Relaxed structures from a DFT study of Ti substituting for Si at the (211) twin boundary in C11b WSi2

They can include metastable forms and reference structures, such as a clean host or a free molecule. Learned potentials proposed many of the starting structures, and made any amorphous part.

A periodic cell (Si107TiW54), relaxed in r2SCAN with the first 27 atoms held:
162
Lattice="9.3358 3.9674 0 -2.8725 7.9348 0 0 0 25.8618" pbc="T T T"
W 0.801 2.884 0
Si 3.208 4.11 0
Si 0.976 5.38 0
Si 8.158 5.38 0
W 2.955 6.852 0
Si -1.82 8.077 0
Si 5.362 8.077 0
Si 3.13 9.347 0
W 5.109 10.819 0
Si 2.856 1.69 1.214
Si 5.011 5.657 1.214
Si 7.165 9.625 1.214
W 5.042 3.079 1.57
W 0.015 7.047 1.57
W 7.197 7.046 1.57
Si 0.013 4.447 1.991
Si 7.195 4.447 1.991
Si 2.168 8.414 1.991
Si 0.013 4.447 23.871
Si 7.195 4.447 23.871
Si 2.168 8.414 23.871
W 5.042 3.079 24.292
W 0.015 7.047 24.292
W 7.197 7.046 24.292
Si 2.856 1.69 24.648
Si 5.011 5.657 24.648
Si 7.165 9.625 24.648
Si 0.035 1.905 2.444
Si 2.19 5.872 2.444
Si 4.344 9.839 2.443
W 2.144 3.313 2.955
W 4.298 7.28 2.955
W 6.452 11.247 2.956
Si 4.286 4.709 3.423
Si -0.742 8.676 3.422
Si 6.44 8.676 3.423
Si 4.316 2.174 3.86
Si -0.712 6.141 3.86
Si 6.47 6.141 3.861
W -0.718 3.568 4.339
W 6.463 3.568 4.339
W 1.437 7.536 4.339
Si 1.432 4.983 4.837
Si 8.612 4.983 4.837
Si 3.586 8.951 4.838
Si 1.444 2.44 5.264
Si 3.6 6.408 5.264
Si 5.752 10.374 5.266
W 3.593 3.838 5.763
W -1.433 7.803 5.763
W 5.749 7.802 5.767
Si -1.439 5.234 6.23
Si 5.742 5.235 6.231
Si 0.715 9.203 6.228
Si 5.747 2.702 6.698
Si 0.722 6.665 6.689
Si 7.902 6.664 6.695
W 0.713 4.097 7.157
W 7.898 4.095 7.159
W 2.873 8.067 7.162
Si 0.71 1.525 7.655
Si 2.871 5.493 7.66
Si 5.022 9.456 7.653
Si 2.879 2.951 8.085
Si -2.151 6.914 8.086
Si 5.031 6.913 8.1
W 5.033 4.361 8.58
W -0.002 8.329 8.573
W 7.179 8.33 8.591
Si -0.007 5.762 9.055
Si 7.17 5.753 9.069
Si 2.144 9.733 9.056
Si 0.023 3.225 9.501
Si 7.205 3.213 9.498
Si 2.175 7.192 9.495
W 0.007 0.65 9.961
W 2.166 4.624 9.957
W 4.314 8.572 9.989
Si 2.107 2.067 10.46
Si 4.262 6.05 10.546
Si 6.43 9.994 10.487
Si 4.295 3.486 10.922
Si 6.469 7.445 10.938
Si -0.744 7.454 10.924
W 1.356 8.849 11.349
W 6.459 4.829 11.362
W -0.706 4.862 11.355
Si -0.69 2.271 11.714
Si 1.46 6.261 11.689
Si 3.593 10.195 11.712
W 1.343 1.085 12.931
Si 3.305 2.579 12.931
Si 1.111 3.844 12.931
Si 8.286 3.797 12.931
W 3.505 5.048 12.931
Si -1.672 6.526 12.931
Si 5.513 6.5 12.931
Ti 3.281 7.843 12.931
W 5.724 9.031 12.931
Si -0.691 2.27 14.148
Si 1.459 6.26 14.172
Si 3.593 10.195 14.15
W 6.458 4.829 14.5
W -0.707 4.862 14.507
W 1.355 8.849 14.513
Si 4.295 3.486 14.94
Si 6.468 7.445 14.924
Si -0.744 7.453 14.938
Si 4.261 6.05 15.317
Si 2.106 2.067 15.402
Si 6.429 9.994 15.376
W 0.007 0.65 15.901
W 2.166 4.624 15.905
W 4.313 8.572 15.873
Si 0.022 3.225 16.361
Si 7.205 3.212 16.364
Si 2.174 7.192 16.367
Si -0.008 5.762 16.807
Si 7.17 5.753 16.792
Si 2.143 9.733 16.806
W 5.032 4.361 17.282
W -0.003 8.329 17.288
W 7.178 8.329 17.271
Si 2.878 2.951 17.776
Si -2.151 6.914 17.776
Si 5.03 6.913 17.762
Si 0.709 1.525 18.207
Si 2.871 5.493 18.202
Si 5.022 9.456 18.209
W 0.713 4.096 18.705
W 7.898 4.095 18.703
W 2.873 8.066 18.701
Si 5.746 2.702 19.164
Si 0.722 6.665 19.173
Si 7.901 6.664 19.167
Si -1.44 5.234 19.632
Si 5.742 5.235 19.631
Si 0.715 9.203 19.634
W 3.593 3.838 20.099
W -1.434 7.803 20.099
W 5.749 7.802 20.095
Si 1.444 2.44 20.598
Si 3.599 6.408 20.597
Si 5.752 10.374 20.596
Si 1.431 4.983 21.025
Si 8.612 4.983 21.024
Si 3.586 8.951 21.024
W -0.718 3.568 21.523
W 6.463 3.568 21.523
W 1.437 7.536 21.523
Si 4.316 2.174 22.002
Si -0.712 6.141 22.002
Si 6.47 6.141 22.002
Si 4.286 4.709 22.439
Si -0.742 8.676 22.44
Si 6.44 8.676 22.438
W 2.144 3.313 22.907
W 4.299 7.28 22.906
W 6.452 11.247 22.906
Si 0.035 1.905 23.418
Si 2.19 5.872 23.418
Si 4.345 9.839 23.418

A periodic cell (Si107TiW54), relaxed in r2SCAN with the first 27 atoms held:
162
Lattice="9.3358 3.9674 0 -2.8725 7.9348 0 0 0 25.8618" pbc="T T T"
W 0.801 2.884 0
Si 3.208 4.11 0
Si 0.976 5.38 0
Si 8.158 5.38 0
W 2.955 6.852 0
Si -1.82 8.077 0
Si 5.362 8.077 0
Si 3.13 9.347 0
W 5.109 10.819 0
Si 2.856 1.69 1.214
Si 5.011 5.657 1.214
Si 7.165 9.625 1.214
W 5.042 3.079 1.57
W 0.015 7.047 1.57
W 7.197 7.046 1.57
Si 0.013 4.447 1.991
Si 7.195 4.447 1.991
Si 2.168 8.414 1.991
Si 0.013 4.447 23.871
Si 7.195 4.447 23.871
Si 2.168 8.414 23.871
W 5.042 3.079 24.292
W 0.015 7.047 24.292
W 7.197 7.046 24.292
Si 2.856 1.69 24.648
Si 5.011 5.657 24.648
Si 7.165 9.625 24.648
Si 0.029 1.906 2.444
Si 2.183 5.874 2.445
Si 4.337 9.841 2.445
W 2.135 3.315 2.953
W 4.289 7.282 2.954
W 6.443 11.249 2.952
Si 4.274 4.712 3.421
Si -0.752 8.68 3.419
Si 6.429 8.679 3.419
Si 4.303 2.178 3.857
Si -0.724 6.144 3.857
Si 6.457 6.144 3.857
W -0.733 3.573 4.337
W 6.449 3.573 4.338
W 1.422 7.541 4.338
Si 1.414 4.989 4.835
Si 8.595 4.988 4.832
Si 3.566 8.955 4.838
Si 1.425 2.447 5.263
Si 3.578 6.412 5.263
Si 5.733 10.379 5.26
W 3.571 3.845 5.759
W -1.457 7.808 5.752
W 5.725 7.809 5.758
Si -1.463 5.241 6.223
Si 5.717 5.244 6.227
Si 0.689 9.214 6.223
Si 5.72 2.71 6.69
Si 0.695 6.673 6.69
Si 7.876 6.672 6.685
W 0.685 4.107 7.155
W 7.871 4.104 7.154
W 2.841 8.072 7.16
Si 0.681 1.533 7.644
Si 2.834 5.509 7.662
Si 4.991 9.466 7.651
Si 2.842 2.977 8.096
Si -2.177 6.92 8.072
Si 4.996 6.925 8.088
W 4.995 4.377 8.576
W -0.041 8.349 8.553
W 7.145 8.339 8.565
Si 2.118 9.74 9.033
Si -0.026 5.772 9.08
Si 7.135 5.767 9.053
Si -0.024 3.221 9.482
Si 7.166 3.233 9.491
Si 2.109 7.196 9.534
W -0.026 0.653 9.962
W 2.118 4.618 9.978
W 4.282 8.597 9.973
Si 2.083 2.08 10.461
Si 4.194 6.04 10.507
Si 6.388 10.001 10.464
Si 4.265 3.5 10.933
Si -0.783 7.486 10.877
Si 6.406 7.451 10.915
W -0.821 4.815 11.329
W 6.409 4.864 11.342
W 1.38 8.886 11.303
Si -0.741 2.271 11.703
Si 3.577 10.236 11.704
Ti 1.282 6.309 11.969
Si 1.119 3.819 12.825
W 1.342 1.087 12.933
Si 8.277 3.824 12.874
Si -1.683 6.525 12.923
Si 5.502 6.518 12.94
Si 3.295 7.809 12.856
W 5.651 9.019 12.926
Si 3.331 2.551 12.95
W 3.537 5.026 12.977
Si -0.654 2.273 14.141
Si 3.63 10.197 14.138
Si 1.544 6.182 14.318
W 6.483 4.844 14.495
W -0.664 4.852 14.469
W 1.439 8.78 14.482
Si 4.334 3.46 14.93
Si -0.718 7.447 14.927
Si 6.496 7.45 14.912
Si 2.164 2.042 15.397
Si 4.315 6.011 15.389
Si 6.458 9.984 15.358
W 0.047 0.646 15.895
W 4.35 8.574 15.888
W 2.223 4.585 15.965
Si 7.24 3.213 16.349
Si 0.063 3.214 16.352
Si 2.222 7.188 16.403
Si 0.033 5.747 16.808
Si 7.207 5.75 16.789
Si 2.182 9.71 16.792
W 5.068 4.348 17.276
W 0.037 8.316 17.284
W 7.22 8.326 17.257
Si 2.918 2.923 17.8
Si -2.121 6.908 17.77
Si 5.067 6.908 17.775
Si 0.737 1.515 18.203
Si 2.904 5.481 18.227
Si 5.048 9.451 18.196
W 0.739 4.084 18.71
W 7.923 4.088 18.699
W 2.901 8.058 18.714
Si 5.775 2.69 19.169
Si 0.747 6.655 19.177
Si 7.928 6.659 19.164
Si -1.416 5.227 19.631
Si 5.768 5.226 19.632
Si 0.739 9.19 19.64
W 3.618 3.829 20.104
W -1.413 7.795 20.097
W 5.772 7.799 20.091
Si 1.461 2.433 20.6
Si 3.62 6.403 20.603
Si 5.771 10.37 20.595
Si 1.448 4.976 21.029
Si 8.628 4.978 21.023
Si 3.605 8.947 21.03
W -0.706 3.563 21.524
W 6.478 3.564 21.524
W 1.452 7.53 21.527
Si 4.328 2.169 22.005
Si -0.701 6.136 22.002
Si 6.483 6.138 22.002
Si 4.296 4.706 22.442
Si -0.732 8.673 22.44
Si 6.451 8.674 22.439
W 2.152 3.31 22.907
W 4.308 7.279 22.907
W 6.461 11.245 22.905
Si 0.042 1.903 23.42
Si 2.197 5.87 23.423
Si 4.352 9.838 23.422

A periodic cell (Si107TiW54), relaxed in r2SCAN with the first 27 atoms held:
162
Lattice="9.3358 3.9674 0 -2.8725 7.9348 0 0 0 25.8618" pbc="T T T"
W 0.801 2.884 0
Si 3.208 4.11 0
Si 0.976 5.38 0
Si 8.158 5.38 0
W 2.955 6.852 0
Si -1.82 8.077 0
Si 5.362 8.077 0
Si 3.13 9.347 0
W 5.109 10.819 0
Si 2.856 1.69 1.214
Si 5.011 5.657 1.214
Si 7.165 9.625 1.214
W 5.042 3.079 1.57
W 0.015 7.047 1.57
W 7.197 7.046 1.57
Si 0.013 4.447 1.991
Si 7.195 4.447 1.991
Si 2.168 8.414 1.991
Si 0.013 4.447 23.871
Si 7.195 4.447 23.871
Si 2.168 8.414 23.871
W 5.042 3.079 24.292
W 0.015 7.047 24.292
W 7.197 7.046 24.292
Si 2.856 1.69 24.648
Si 5.011 5.657 24.648
Si 7.165 9.625 24.648
Si 0.04 1.908 2.443
Si 2.195 5.877 2.441
Si 4.349 9.844 2.442
W 2.15 3.32 2.949
W 4.306 7.288 2.949
W 6.459 11.254 2.95
Si 4.291 4.715 3.425
Si -0.734 8.685 3.424
Si 6.447 8.685 3.421
Si 4.323 2.18 3.859
Si 6.479 6.148 3.858
Si -0.704 6.15 3.862
W -0.711 3.577 4.329
W 6.474 3.577 4.335
W 1.446 7.549 4.332
Si 1.442 4.999 4.826
Si 8.625 4.994 4.835
Si 3.597 8.964 4.833
Si 1.456 2.453 5.266
Si 3.611 6.423 5.256
Si 5.765 10.386 5.264
W 3.607 3.848 5.757
W -1.424 7.817 5.76
W 5.764 7.818 5.76
Si 5.758 5.248 6.223
Si -1.425 5.252 6.227
Si 0.726 9.224 6.237
Si 5.761 2.712 6.694
Si 0.729 6.695 6.702
Si 7.919 6.676 6.684
W 0.726 4.123 7.125
W 2.891 8.082 7.148
W 7.918 4.11 7.153
Si 2.896 5.516 7.603
Si 0.748 1.542 7.672
Si 5.036 9.475 7.656
Si -2.135 6.933 8.095
Si 5.052 6.935 8.083
Si 2.871 2.952 8.154
W 5.058 4.385 8.563
W 0.015 8.346 8.578
W 7.21 8.342 8.588
Si 0.007 5.798 9.066
Si 7.184 5.771 9.064
Si 2.143 9.741 9.067
Si 0.024 3.253 9.419
Si 7.22 3.229 9.501
Si 2.204 7.222 9.49
W 2.201 4.697 9.876
W -0.011 0.641 9.97
W 4.35 8.598 9.966
Si 4.301 6.044 10.463
Si 6.463 9.991 10.492
Ti 1.911 2.313 10.872
Si 4.295 3.483 10.885
Si -0.71 7.529 10.931
Si 6.484 7.452 10.943
W 6.45 4.849 11.352
W -0.671 4.852 11.374
W 1.474 8.813 11.377
Si 1.491 6.249 11.694
Si 3.627 10.213 11.711
Si -0.67 2.272 11.754
W 3.494 5.013 12.938
Si -1.684 6.481 12.926
Si 5.476 6.499 12.919
Si 3.264 7.768 12.937
W 5.661 8.991 12.944
Si 3.391 2.498 12.955
Si 8.275 3.786 12.955
W 1.343 1.016 13.073
Si 1.116 3.786 13.152
Si -0.753 2.233 14.145
Si 1.431 6.223 14.145
Si 3.587 10.177 14.146
W -0.758 4.823 14.534
W 6.412 4.824 14.509
W 1.405 8.778 14.529
Si 4.282 3.455 14.948
Si 6.426 7.422 14.931
Si -0.751 7.399 14.969
Si 2.104 2.028 15.403
Si 4.25 6 15.377
Si 6.403 9.97 15.386
W -0.014 0.626 15.915
W 2.142 4.582 15.882
W 4.297 8.559 15.898
Si -0.007 3.188 16.377
Si 7.183 3.198 16.362
Si 2.161 7.154 16.373
Si -0.024 5.727 16.814
Si 7.152 5.732 16.803
Si 2.13 9.697 16.809
W 5.005 4.34 17.286
W -0.014 8.301 17.294
W 7.16 8.306 17.288
Si 2.861 2.926 17.784
Si -2.168 6.892 17.783
Si 5.015 6.894 17.779
Si 0.695 1.501 18.215
Si 2.851 5.468 18.213
Si 5.003 9.439 18.208
W 0.704 4.075 18.71
W 7.879 4.076 18.709
W 2.855 8.043 18.708
Si 5.735 2.68 19.174
Si 0.708 6.645 19.178
Si 7.887 6.646 19.174
Si -1.453 5.216 19.637
Si 5.729 5.218 19.637
Si 0.703 9.184 19.641
W 3.582 3.82 20.102
W -1.445 7.787 20.103
W 5.736 7.788 20.102
Si 1.433 2.425 20.603
Si 3.588 6.393 20.601
Si 5.741 10.361 20.601
Si 1.422 4.97 21.03
Si 8.602 4.971 21.028
Si 3.577 8.939 21.028
W -0.726 3.557 21.525
W 6.455 3.558 21.526
W 1.429 7.525 21.526
Si 4.309 2.164 22.006
Si -0.718 6.132 22.006
Si 6.463 6.132 22.005
Si 4.28 4.702 22.442
Si -0.747 8.668 22.442
Si 6.434 8.669 22.441
W 2.139 3.306 22.907
W 4.293 7.273 22.907
W 6.447 11.241 22.907
Si 0.033 1.9 23.421
Si 2.187 5.867 23.422
Si 4.342 9.834 23.421

A periodic cell (Si107TiW54), relaxed in r2SCAN with the first 27 atoms held:
162
Lattice="9.3358 3.9674 0 -2.8725 7.9348 0 0 0 25.8618" pbc="T T T"
W 0.801 2.884 0
Si 3.208 4.11 0
Si 0.976 5.38 0
Si 8.158 5.38 0
W 2.955 6.852 0
Si -1.82 8.077 0
Si 5.362 8.077 0
Si 3.13 9.347 0
W 5.109 10.819 0
Si 2.856 1.69 1.214
Si 5.011 5.657 1.214
Si 7.165 9.625 1.214
W 5.042 3.079 1.57
W 0.015 7.047 1.57
W 7.197 7.046 1.57
Si 0.013 4.447 1.991
Si 7.195 4.447 1.991
Si 2.168 8.414 1.991
Si 0.013 4.447 23.871
Si 7.195 4.447 23.871
Si 2.168 8.414 23.871
W 5.042 3.079 24.292
W 0.015 7.047 24.292
W 7.197 7.046 24.292
Si 2.856 1.69 24.648
Si 5.011 5.657 24.648
Si 7.165 9.625 24.648
Si 0.036 1.905 2.446
Si 2.19 5.872 2.448
Si 4.344 9.839 2.448
W 2.144 3.313 2.958
W 4.297 7.279 2.958
W 6.453 11.248 2.957
Si 4.286 4.709 3.428
Si -0.74 8.677 3.425
Si 6.44 8.676 3.424
Si 4.316 2.174 3.866
Si -0.71 6.141 3.861
Si 6.47 6.14 3.863
W -0.716 3.568 4.34
W 6.464 3.568 4.342
W 1.437 7.536 4.343
Si 1.434 4.983 4.843
Si 8.613 4.983 4.84
Si 3.585 8.95 4.844
Si 1.447 2.441 5.27
Si 3.598 6.406 5.274
Si 5.754 10.374 5.267
W 3.595 3.837 5.773
W -1.43 7.803 5.767
W 5.748 7.802 5.764
Si -1.436 5.235 6.231
Si 5.742 5.233 6.237
Si 0.716 9.204 6.243
Si 5.746 2.697 6.704
Si 0.725 6.664 6.699
Si 7.905 6.665 6.694
W 0.721 4.096 7.164
W 7.896 4.096 7.158
W 2.869 8.061 7.165
Si 0.716 1.524 7.659
Si 2.865 5.489 7.684
Si 5.022 9.461 7.657
Si 2.879 2.948 8.115
Si -2.143 6.915 8.092
Si 5.031 6.914 8.092
W 5.026 4.36 8.602
W 0.001 8.333 8.593
W 7.184 8.33 8.568
Si 0.003 5.758 9.07
Si 7.182 5.76 9.057
Si 2.141 9.727 9.081
Si 0.033 3.218 9.504
Si 7.204 3.22 9.505
Si 2.179 7.195 9.53
W 0.013 0.646 9.958
W 2.158 4.612 10.002
W 4.328 8.591 9.957
Si 2.116 2.03 10.526
Si 4.275 6.037 10.502
Si 6.42 9.997 10.471
Si -0.735 7.433 10.94
Si 6.45 7.456 10.907
Si 4.354 3.493 10.98
W -0.77 4.852 11.334
W 6.476 4.861 11.354
W 1.441 8.809 11.372
Si -0.736 2.254 11.691
Si 1.472 6.256 11.743
Si 3.61 10.194 11.72
W 1.224 0.986 12.931
Ti 2.968 2.715 12.931
Si 0.85 3.85 12.932
Si 8.247 3.782 12.931
W 3.667 5.148 12.931
Si -1.711 6.487 12.931
Si 5.587 6.556 12.931
Si 3.268 7.779 12.931
W 5.657 9.016 12.931
Si 1.472 6.257 14.119
Si 3.61 10.194 14.142
Si -0.736 2.254 14.171
W -0.771 4.852 14.528
W 6.475 4.861 14.509
W 1.441 8.809 14.49
Si 4.353 3.493 14.881
Si -0.735 7.434 14.922
Si 6.45 7.456 14.955
Si 2.116 2.03 15.336
Si 4.274 6.037 15.36
Si 6.42 9.997 15.392
W 0.013 0.646 15.904
W 2.157 4.612 15.86
W 4.328 8.591 15.905
Si 2.179 7.195 16.332
Si 0.032 3.218 16.359
Si 7.204 3.22 16.357
Si 0.003 5.759 16.792
Si 7.182 5.76 16.805
Si 2.141 9.727 16.781
W 5.025 4.361 17.26
W 0.001 8.333 17.269
W 7.183 8.33 17.294
Si 2.878 2.948 17.747
Si -2.143 6.915 17.77
Si 5.031 6.914 17.77
Si 0.716 1.524 18.203
Si 2.865 5.489 18.178
Si 5.021 9.461 18.206
W 0.721 4.096 18.698
W 7.896 4.096 18.704
W 2.869 8.061 18.698
Si 5.746 2.697 19.158
Si 0.725 6.664 19.163
Si 7.905 6.665 19.168
Si -1.437 5.235 19.631
Si 5.741 5.233 19.625
Si 0.716 9.204 19.619
W 3.595 3.837 20.089
W -1.43 7.803 20.095
W 5.748 7.802 20.098
Si 1.447 2.441 20.591
Si 3.597 6.407 20.588
Si 5.754 10.374 20.595
Si 1.434 4.984 21.019
Si 8.613 4.984 21.022
Si 3.585 8.95 21.018
W -0.716 3.568 21.522
W 6.464 3.568 21.52
W 1.437 7.536 21.519
Si 4.316 2.174 21.996
Si -0.71 6.141 22.001
Si 6.47 6.14 21.999
Si 4.286 4.709 22.433
Si -0.74 8.677 22.436
Si 6.44 8.676 22.438
W 2.144 3.313 22.904
W 4.298 7.279 22.904
W 6.454 11.248 22.905
Si 0.037 1.905 23.416
Si 2.19 5.872 23.414
Si 4.344 9.84 23.414

A slab (Si107TiW54), relaxed in r2SCAN with the first 27 atoms held:
162
Lattice="9.3358 3.9674 0 -2.8725 7.9348 0 0 0 38.05" pbc="T T F"
Si 0.029 4.459 16.328
Si 7.211 4.459 16.328
Si 2.183 8.426 16.328
W 5.057 3.091 16.752
W 0.03 7.058 16.752
W 7.212 7.058 16.752
Si 2.868 1.698 17.099
Si 5.023 5.665 17.099
Si 7.177 9.633 17.099
W 0.805 2.892 18.322
Si 3.208 4.113 18.301
Si 0.98 5.388 18.327
Si 8.161 5.387 18.327
W 2.959 6.859 18.322
Si -1.819 8.081 18.301
Si 5.363 8.081 18.301
Si 3.134 9.355 18.327
W 5.113 10.826 18.322
Si 2.838 1.694 19.545
Si 4.993 5.662 19.545
Si 7.147 9.629 19.545
W 5.024 3.082 19.888
W -0.003 7.05 19.888
W 7.179 7.05 19.888
Si 0.002 4.45 20.311
Si 7.183 4.449 20.311
Si 2.156 8.417 20.311
Si 1.235 6.332 6.495
Si 8.416 6.332 6.495
Si 3.39 10.3 6.495
W -0.725 4.819 7.057
W 6.456 4.819 7.057
W 1.429 8.787 7.057
Si 4.274 3.494 7.413
Si -0.753 7.462 7.413
Si 6.428 7.462 7.413
Si 2.178 2.005 7.846
Si 4.332 5.973 7.846
Si 6.487 9.94 7.846
W 0.004 0.66 8.361
W 2.158 4.627 8.361
W 4.313 8.595 8.361
Si 0.028 3.202 8.73
Si 7.209 3.202 8.73
Si 2.182 7.17 8.73
Si 0.005 5.776 9.274
Si 7.186 5.776 9.274
Si 2.159 9.743 9.274
W 5.041 4.364 9.784
W 0.014 8.332 9.784
W 7.196 8.332 9.784
Si 2.884 2.96 10.198
Si -2.143 6.928 10.198
Si 5.039 6.927 10.198
Si 0.731 1.537 10.644
Si 2.886 5.504 10.645
Si 5.04 9.472 10.644
W 0.737 4.106 11.154
W 7.919 4.106 11.154
W 2.892 8.074 11.154
Si 5.769 2.704 11.622
Si 0.742 6.672 11.621
Si 7.923 6.672 11.621
Si -1.42 5.253 12.089
Si 5.761 5.253 12.089
Si 0.734 9.22 12.089
W 3.609 3.849 12.566
W -1.418 7.816 12.566
W 5.763 7.816 12.566
Si 1.462 2.45 13.047
Si 3.617 6.418 13.047
Si 5.771 10.385 13.047
Si 1.448 4.995 13.471
Si 8.629 4.995 13.471
Si 3.602 8.962 13.471
W -0.699 3.582 13.981
W 6.483 3.582 13.981
W 1.456 7.549 13.981
Si 4.333 2.186 14.457
Si -0.694 6.153 14.457
Si 6.487 6.153 14.457
Si 4.301 4.723 14.889
Si -0.726 8.69 14.889
Si 6.455 8.69 14.889
W 2.158 3.326 15.371
W 4.313 7.293 15.371
W 6.467 11.26 15.371
Si 0.05 1.916 15.871
Si 2.204 5.884 15.871
Si 4.359 9.851 15.871
Si 0.023 1.909 20.77
Si 2.177 5.877 20.771
Si 4.331 9.843 20.772
W 2.13 3.317 21.279
W 4.284 7.284 21.28
W 6.438 11.251 21.279
Si 4.271 4.713 21.752
Si -0.756 8.68 21.75
Si 6.425 8.679 21.751
Si 4.303 2.176 22.185
Si -0.724 6.143 22.184
Si 6.457 6.142 22.185
W -0.732 3.571 22.656
W 6.45 3.571 22.658
W 1.422 7.539 22.656
Si 1.417 4.989 23.169
Si 8.597 4.987 23.167
Si 3.567 8.954 23.175
Si 1.433 2.444 23.589
Si 3.585 6.409 23.593
Si 5.741 10.375 23.588
W 3.58 3.844 24.089
W -1.447 7.806 24.082
W 5.734 7.805 24.086
Si -1.449 5.237 24.556
Si 5.729 5.239 24.563
Si 0.704 9.209 24.557
Si 5.73 2.698 25.03
Si 0.709 6.665 25.034
Si 7.886 6.662 25.026
W 0.701 4.097 25.476
W 7.885 4.098 25.48
W 2.855 8.065 25.48
Si 0.712 1.534 25.957
Si 2.855 5.507 25.982
Si 5.012 9.465 25.962
Si 2.858 2.963 26.447
Si -2.161 6.91 26.426
Si 5.009 6.916 26.443
W 5.019 4.354 26.908
W -0.013 8.325 26.879
W 7.167 8.315 26.883
Si -0.004 5.746 27.412
Si 7.171 5.754 27.403
Si 2.139 9.71 27.385
Si -0.014 3.196 27.854
Si 7.163 3.208 27.863
Si 2.1 7.151 27.965
W -0.004 0.635 28.268
W 2.135 4.609 28.285
W 4.292 8.575 28.271
Si 2.135 2.072 28.784
Si 4.255 6.024 28.806
Si 6.432 9.984 28.775
Si -0.689 7.408 29.25
Si 4.32 3.454 29.316
Si 6.457 7.414 29.306
W -0.773 4.85 29.668
W 6.455 4.878 29.693
W 1.415 8.869 29.673
Si -0.694 2.242 30.222
Si 3.589 10.186 30.202
Si 8.608 3.731 30.632
Si 1.374 3.778 30.659
Si 3.483 7.67 30.664
Ti 1.16 6.375 30.826
W 1.459 1.082 30.989
W 3.599 5.055 31.04
W 5.708 9.039 30.99
Si -1.563 6.497 31.537
Si 5.557 6.591 31.535
Si 3.388 2.603 31.572

A slab (Si107TiW54), relaxed in r2SCAN with the first 27 atoms held:
162
Lattice="9.3358 3.9674 0 -2.8725 7.9348 0 0 0 38.05" pbc="T T F"
Si 0.029 4.459 16.328
Si 7.211 4.459 16.328
Si 2.183 8.426 16.328
W 5.057 3.091 16.752
W 0.03 7.058 16.752
W 7.212 7.058 16.752
Si 2.868 1.698 17.099
Si 5.023 5.665 17.099
Si 7.177 9.633 17.099
W 0.805 2.892 18.322
Si 3.208 4.113 18.301
Si 0.98 5.388 18.327
Si 8.161 5.387 18.327
W 2.959 6.859 18.322
Si -1.819 8.081 18.301
Si 5.363 8.081 18.301
Si 3.134 9.355 18.327
W 5.113 10.826 18.322
Si 2.838 1.694 19.545
Si 4.993 5.662 19.545
Si 7.147 9.629 19.545
W 5.024 3.082 19.888
W -0.003 7.05 19.888
W 7.179 7.05 19.888
Si 0.002 4.45 20.311
Si 7.183 4.449 20.311
Si 2.156 8.417 20.311
Si 1.235 6.332 6.495
Si 8.417 6.332 6.495
Si 3.39 10.3 6.495
W -0.725 4.819 7.057
W 6.457 4.819 7.057
W 1.43 8.786 7.057
Si 4.274 3.494 7.413
Si -0.753 7.461 7.413
Si 6.428 7.461 7.413
Si 2.178 2.005 7.846
Si 4.333 5.972 7.846
Si 6.487 9.94 7.846
W 0.004 0.66 8.361
W 2.159 4.627 8.361
W 4.313 8.594 8.361
Si 0.028 3.202 8.73
Si 7.21 3.202 8.73
Si 2.183 7.17 8.73
Si 0.005 5.776 9.274
Si 7.186 5.776 9.274
Si 2.159 9.743 9.274
W 5.042 4.364 9.784
W 0.015 8.332 9.784
W 7.196 8.332 9.784
Si 2.885 2.96 10.198
Si -2.142 6.927 10.198
Si 5.039 6.927 10.198
Si 0.731 1.537 10.644
Si 2.886 5.504 10.644
Si 5.04 9.472 10.644
W 0.737 4.106 11.154
W 7.919 4.106 11.154
W 2.892 8.074 11.154
Si 5.769 2.704 11.621
Si 0.742 6.671 11.621
Si 7.923 6.671 11.621
Si -1.42 5.253 12.089
Si 5.761 5.253 12.089
Si 0.734 9.22 12.089
W 3.609 3.849 12.567
W -1.418 7.816 12.566
W 5.763 7.816 12.567
Si 1.462 2.45 13.047
Si 3.617 6.418 13.047
Si 5.771 10.385 13.047
Si 1.448 4.995 13.471
Si 8.629 4.995 13.471
Si 3.602 8.962 13.471
W -0.699 3.582 13.981
W 6.483 3.582 13.981
W 1.456 7.549 13.981
Si 4.333 2.186 14.457
Si -0.694 6.153 14.457
Si 6.487 6.153 14.457
Si 4.301 4.723 14.888
Si -0.726 8.69 14.888
Si 6.455 8.69 14.889
W 2.158 3.326 15.371
W 4.313 7.293 15.371
W 6.467 11.26 15.371
Si 0.05 1.916 15.87
Si 2.204 5.884 15.87
Si 4.359 9.851 15.871
Si 0.023 1.91 20.77
Si 2.178 5.877 20.77
Si 4.331 9.844 20.772
W 2.131 3.317 21.279
W 4.284 7.285 21.281
W 6.438 11.251 21.28
Si -0.756 8.68 21.75
Si 4.272 4.713 21.751
Si 6.425 8.68 21.752
Si 4.303 2.177 22.184
Si -0.724 6.143 22.184
Si 6.457 6.144 22.186
W -0.731 3.572 22.656
W 6.449 3.572 22.657
W 1.423 7.54 22.657
Si 1.417 4.99 23.167
Si 8.596 4.988 23.167
Si 3.569 8.957 23.173
Si 1.433 2.444 23.588
Si 3.586 6.412 23.591
Si 5.739 10.376 23.591
W 3.581 3.843 24.087
W -1.448 7.808 24.083
W 5.735 7.808 24.088
Si -1.451 5.239 24.56
Si 5.73 5.244 24.561
Si 0.704 9.209 24.557
Si 5.731 2.702 25.032
Si 0.706 6.666 25.027
Si 7.885 6.666 25.027
W 0.701 4.1 25.476
W 7.883 4.098 25.477
W 2.855 8.07 25.485
Si 0.708 1.535 25.956
Si 2.861 5.509 25.967
Si 5.01 9.462 25.974
Si 2.862 2.956 26.436
Si -2.168 6.916 26.429
Si 5.01 6.924 26.453
W 5.014 4.366 26.898
W -0.015 8.32 26.879
W 7.17 8.321 26.901
Si -0.011 5.758 27.395
Si 7.157 5.751 27.401
Si 2.13 9.728 27.394
Si -0.024 3.208 27.855
Si 7.155 3.2 27.86
Si 2.144 7.179 27.906
W -0.021 0.642 28.26
W 2.13 4.614 28.265
W 4.284 8.587 28.296
Si 2.125 2.055 28.773
Si 4.269 6.058 28.839
Si 6.423 9.994 28.773
Si 4.311 3.454 29.285
Si -0.732 7.415 29.292
Si 6.466 7.415 29.317
W -0.736 4.877 29.683
W 6.451 4.86 29.692
W 1.353 8.877 29.671
Si -0.727 2.251 30.204
Si 1.4 6.217 30.272
Si 3.569 10.206 30.283
Si 1.38 3.725 30.621
Si 8.56 3.723 30.629
Ti 3.398 7.74 30.924
W 1.384 1.095 30.987
W 3.573 5.031 31.012
W 5.761 9.046 31.008
Si 5.545 6.521 31.491
Si -1.617 6.562 31.52
Si 3.363 2.56 31.576
